Relaxed surfaces of SeSc5Sb4 (R-3m)

Miller indices refer to the conventional cell with roughly a = 4.1 Å, c = 50.2 Å. A slab's termination, or an adsorbate's site, needn't be the most stable one. Unless it was free, the lattice is the bulk crystal's, which may come from another functional.

A (1 0 -1 10) slab (16 Sb, 20 Sc and 4 Se atoms), relaxed in r2SCAN:
40
Lattice="4.0987 0 0 0 20.5327 0 0 0 23.7481" pbc="T T F"
Sb 2.049 2.014 7.239
Sb 2.049 6.218 7.292
Sb 2.049 10.426 7.356
Sb 2.049 18.355 7.378
Sc 0 4.117 7.576
Sc 0 8.289 7.643
Sc 0 20.479 7.602
Se 2.049 14.44 7.658
Sc 0 12.436 7.804
Sc 0 16.401 7.91
Sc 2.049 2.013 10.236
Sc 2.049 6.175 10.305
Sb 0 4.087 10.419
Sc 2.049 10.331 10.386
Sc 2.049 14.505 10.448
Sc 2.049 18.392 10.406
Sb 0 20.456 10.418
Sb 0 8.258 10.484
Sb 0 12.428 10.586
Se 0 16.455 10.551
Sb 2.049 1.969 13.162
Se 2.049 18.474 13.197
Sb 2.049 6.139 13.264
Sb 2.049 10.31 13.329
Sb 2.049 14.473 13.33
Sc 0 16.537 13.342
Sc 0 20.424 13.3
Sc 0 4.065 13.362
Sc 0 8.221 13.444
Sc 0 12.383 13.512
Sc 2.049 18.528 15.838
Sc 2.049 1.961 15.944
Sc 2.049 6.107 16.106
Sc 2.049 14.45 16.146
Se 0 20.489 16.09
Sc 2.049 10.279 16.172
Sb 0 3.97 16.392
Sb 0 16.574 16.37
Sb 0 8.179 16.456
Sb 0 12.382 16.509

A (10-17) slab (32 Sb, 40 Sc and 8 Se atoms), relaxed in r2SCAN:
80
Lattice="8.1975 0 0 -2.0494 18.7135 0 0 0 27.6321" pbc="T T F"
Se 0 0.382 7.622
Sb 4.099 3.885 7.941
Sb 0 4.228 8.084
Sc 1.808 2.165 8.217
Sc 6.389 2.165 8.217
Sb 0.001 8.105 8.513
Sb 4.098 8.158 8.544
Sc 2.132 6.098 8.568
Sc 6.065 6.099 8.567
Sb -0.004 12.216 9.145
Sc 2.027 10.129 9.16
Sc 6.17 10.124 9.162
Sb 4.103 12.196 9.152
Sc 2.055 14.167 9.796
Sc 6.142 14.186 9.772
Sb 0.035 16.294 9.781
Sb 4.063 16.298 9.779
Sc 6.149 18.228 10.213
Sc 2.048 18.22 10.521
Se 2.059 1.565 10.757
Se 6.139 1.564 10.758
Sc 4.099 3.517 11.013
Sc 0 3.527 11.11
Sb 2.058 5.551 11.328
Sb 6.139 5.551 11.328
Sc 0 7.639 11.485
Sc 4.099 7.627 11.566
Sb 2.05 9.651 11.963
Sb 6.147 9.651 11.964
Sc 0 11.729 12.132
Sc 4.098 11.728 12.137
Sb 2.05 13.757 12.601
Sb 6.147 13.761 12.58
Sc -0.007 15.83 12.771
Sc 4.105 15.83 12.77
Sb 6.148 17.888 13.14
Sb 2.049 17.87 13.277
Sc 2.034 1.228 13.482
Sc 6.162 1.228 13.482
Se 4.099 3.142 13.781
Se 0 3.142 13.851
Sc 6.134 5.056 14.15
Sc 2.065 5.056 14.15
Sb 0.001 7.127 14.355
Sb 4.099 7.11 14.492
Sc 2.057 9.168 14.862
Sc 6.141 9.168 14.862
Sb 0 11.241 15.031
Sb 4.1 11.237 15.052
Sc 2.049 13.268 15.5
Sc 6.149 13.27 15.496
Sb 0 15.347 15.669
Sb 4.1 15.347 15.668
Sc 2.049 17.358 16.147
Sc 6.148 17.37 16.066
Sb 2.041 0.733 16.304
Sb 6.157 0.733 16.304
Sc 4.099 2.757 16.522
Sc 0 2.767 16.619
Se 2.04 4.719 16.875
Se 6.158 4.72 16.875
Sc 0.002 6.778 17.111
Sc 4.097 6.769 17.42
Sc -0.005 10.83 17.836
Sb 2.014 8.703 17.851
Sb 6.184 8.699 17.853
Sc 4.105 10.812 17.86
Sb 2.054 12.782 18.487
Sb 6.144 12.801 18.48
Sc 0.023 14.869 18.472
Sc 4.077 14.873 18.47
Sc 1.967 0.186 19.064
Sc 6.231 0.185 19.065
Sb 6.149 16.84 19.088
Sb 2.049 16.893 19.119
Sc 2.291 4.119 19.415
Sc 5.907 4.119 19.415
Sb 4.099 2.056 19.548
Sb 0 2.399 19.691
Se 4.099 5.902 20.011
